Relaxed surfaces of ScTa2N2 (R-3m)

Miller indices refer to the conventional cell with roughly a = 3.1 Å, c = 21.8 Å. A slab's termination, or an adsorbate's site, needn't be the most stable one. Unless it was free, the lattice is the bulk crystal's, which may come from another functional.

A (01-18) slab (24 N, 12 Sc and 24 Ta atoms), relaxed in r2SCAN:
60
Lattice="3.07 0 0 0 20.7992 0 0 0 26.5705" pbc="T T F"
Sc 0 0.398 7.471
N 1.535 1.879 7.727
N 1.535 12.398 7.881
Ta 0 13.612 8.064
Ta 0 3.26 8.181
Ta 1.535 5.598 9.05
Ta 1.535 15.952 9.023
N 0 7.06 9.089
N 0 17.416 9.08
Sc 1.535 18.99 9.295
Sc 1.535 8.633 9.405
N 0 10.206 9.642
N 0 20.619 9.603
Ta 1.535 11.652 9.788
Ta 1.535 1.294 9.916
Ta 0 3.667 10.925
Ta 0 14.016 10.862
N 1.535 5.238 11.09
N 1.535 15.592 11.061
Sc 0 17.217 11.346
Sc 0 6.828 11.383
N 1.535 18.785 11.536
N 1.535 8.387 11.583
Ta 0 9.899 11.831
Ta 0 20.296 11.781
Ta 1.535 1.848 12.839
Ta 1.535 12.234 12.811
N 0 13.761 13.003
N 0 3.373 13.059
Sc 1.535 4.971 13.309
Sc 1.535 15.353 13.262
N 0 16.951 13.512
N 0 6.562 13.568
Ta 1.535 18.475 13.731
Ta 1.535 8.089 13.759
Ta 0 10.424 14.739
Ta 0 0.027 14.789
N 1.535 1.538 15.034
N 1.535 11.936 14.987
Sc 0 3.106 15.225
Sc 0 13.495 15.187
N 1.535 4.731 15.51
N 1.535 15.085 15.481
Ta 0 16.656 15.645
Ta 0 6.307 15.708
Ta 1.535 19.029 16.655
Ta 1.535 8.671 16.782
N 0 10.117 16.928
N 0 20.503 16.968
Sc 1.535 11.691 17.165
Sc 1.535 1.333 17.276
N 0 2.907 17.491
Ta 1.535 4.371 17.547
N 0 13.263 17.481
Ta 1.535 14.725 17.521
Ta 0 17.064 18.39
Ta 0 6.711 18.506
N 1.535 7.925 18.69
N 1.535 18.444 18.843
Sc 0 19.925 19.1

A (0001) slab (8 N, 4 Sc and 8 Ta atoms), relaxed in r2SCAN:
20
Lattice="3.07 0 0 0 5.3175 0 0 0 30.1163" pbc="T T F"
Sc 0 5.179 7.673
N 1.535 0.808 8.782
N 0 3.575 8.932
Ta 0 1.766 9.963
Ta 1.535 4.376 10.122
Ta 1.535 2.654 12.447
Ta 0 0.01 12.455
N 1.535 0.887 13.721
N 0 3.546 13.718
Sc 0 1.777 15.063
Sc 1.535 4.427 15.053
N 1.535 2.657 16.398
N 0 5.317 16.395
Ta 1.535 0.877 17.661
Ta 0 3.549 17.67
Ta 0 1.827 19.994
Ta 1.535 4.438 20.153
N 1.535 2.629 21.184
N 0 0.078 21.334
Sc 1.535 1.024 22.444

A (0 1 -1 11) slab (14 N, 7 Sc and 14 Ta atoms), relaxed in r2SCAN:
35
Lattice="3.07 0 0 1.535 12.3661 0 0 0 26.9648" pbc="T T F"
N 3.07 5.889 7.717
Ta 1.535 7.071 8.056
Sc 3.07 2.096 8.623
N 1.535 3.49 9.109
Ta 3.07 9.194 9.383
Ta 3.07 4.906 9.502
N 1.535 10.636 9.672
Sc 3.07 12.124 10.135
N 3.07 1.346 10.64
Ta 1.535 7.036 10.918
Ta 1.535 2.786 11.191
N 3.07 8.541 11.358
Sc 1.535 10.084 11.866
N 3.07 11.608 12.314
Ta 3.07 4.927 12.549
Ta 3.07 0.723 12.738
N 1.535 6.421 12.986
Sc 3.07 7.964 13.482
N 1.535 9.508 13.979
Ta 1.535 2.84 14.227
Ta 3.07 11.002 14.415
N 3.07 4.321 14.651
Sc 1.535 5.845 15.099
N 3.07 7.388 15.607
Ta 3.07 0.777 15.774
Ta 1.535 8.893 16.046
N 1.535 2.217 16.325
Sc 3.07 3.805 16.83
N 1.535 5.292 17.292
Ta 3.07 11.023 17.463
Ta 3.07 6.735 17.581
N 3.07 0.072 17.856
Sc 1.535 1.467 18.341
Ta 1.535 8.858 18.908
N 3.07 10.04 19.248
